Relaxed structures: Fm-3m HfO2(111) on Fm-3m PbS(100)

5 cells of HfO2(111) on 3 of PbS(100), with [1-21] along [001]; the film is strained by +0.1% and −3.7% in the plane and +2.3% along its normal. The learned potential PET-MAD placed the film on the substrate, for up to three pairs of terminations. DFT then relaxed up to 6 Å on each side of the interface, with the rest of the substrate held and the rest of the film rigid, and the same atoms of each slab alone.

The strained slab of Fm-3m HfO2(111) alone (35 Hf and 70 O atoms), relaxed in r2SCAN+rVV10:
105
Lattice="4.2033 4.2033 0 -8.4066 4.2033 0 0 0 33.6" pbc="T T F"
O 0.476 0.636 7.062
O -2.045 3.158 7.062
O 1.317 3.999 7.062
O -4.567 5.68 7.062
O -1.205 6.521 7.062
Hf -1.51 1.174 7.892
Hf 1.853 2.015 7.892
Hf -4.032 3.696 7.892
Hf -0.669 4.537 7.892
Hf -3.191 7.059 7.892
O -3.446 1.758 8.655
O -0.083 2.599 8.655
O 3.279 3.439 8.655
O -5.968 4.28 8.655
O -2.606 5.12 8.655
O -1.531 1.151 10.063
O 1.831 1.992 10.064
O -4.054 3.673 10.063
O -0.691 4.514 10.063
O -3.213 7.036 10.063
Hf -0.124 2.559 10.832
Hf 3.239 3.4 10.832
Hf -6.008 4.241 10.832
Hf -2.645 5.082 10.832
Hf 0.717 5.922 10.832
O 0.442 0.603 11.597
O -2.08 3.125 11.597
O 1.282 3.965 11.597
O -4.602 5.647 11.597
O -1.24 6.487 11.597
O -0.164 2.519 13.063
O 3.199 3.36 13.063
O -6.048 4.201 13.063
O -2.686 5.042 13.063
O 0.677 5.882 13.063
Hf 0.407 0.568 13.824
Hf -2.115 3.09 13.824
Hf 1.247 3.931 13.824
Hf -4.637 5.612 13.824
Hf -1.275 6.453 13.824
O -1.545 1.138 14.584
O 1.818 1.979 14.584
O -4.067 3.66 14.584
O -0.704 4.501 14.584
O -3.226 7.023 14.584
O 0.397 0.558 16.04
O -2.125 3.08 16.04
O 1.237 3.921 16.04
O -4.647 5.602 16.04
O -1.285 6.443 16.04
Hf -1.555 1.129 16.801
Hf 1.808 1.97 16.801
Hf -4.077 3.651 16.801
Hf -0.714 4.492 16.801
Hf -3.236 7.013 16.801
O -0.144 2.539 17.561
O 3.219 3.38 17.561
O -6.029 4.221 17.561
O -2.666 5.061 17.561
O 0.697 5.902 17.561
O -1.565 1.118 19.017
O 1.798 1.959 19.017
O -4.087 3.64 19.017
O -0.724 4.481 19.017
O -3.246 7.003 19.017
Hf -0.154 2.53 19.778
Hf 3.209 3.371 19.778
Hf -6.038 4.211 19.778
Hf -2.676 5.052 19.778
Hf 0.687 5.893 19.778
O 0.416 0.578 20.538
O -2.105 3.1 20.538
O 1.257 3.941 20.538
O -4.627 5.622 20.538
O -1.265 6.463 20.538
O -0.187 2.495 22.003
O 3.176 3.336 22.003
O -6.072 4.176 22.003
O -2.709 5.017 22.003
O 0.654 5.857 22.003
Hf 0.375 0.538 22.765
Hf -2.146 3.06 22.765
Hf 1.216 3.901 22.765
Hf -4.668 5.582 22.765
Hf -1.306 6.423 22.765
O -1.576 1.105 23.534
O 1.787 1.946 23.534
O -4.098 3.627 23.534
O -0.735 4.468 23.534
O -3.257 6.99 23.534
O 0.342 0.5 24.94
O -2.18 3.023 24.94
O 1.182 3.863 24.94
O -4.702 5.545 24.94
O -1.339 6.385 24.94
Hf -1.596 1.086 25.702
Hf 1.767 1.927 25.702
Hf -4.118 3.608 25.702
Hf -0.755 4.449 25.702
Hf -3.277 6.971 25.702
O -0.217 2.463 26.538
O 3.146 3.304 26.538
O -6.101 4.144 26.538
O -2.739 4.985 26.538
O 0.624 5.826 26.538
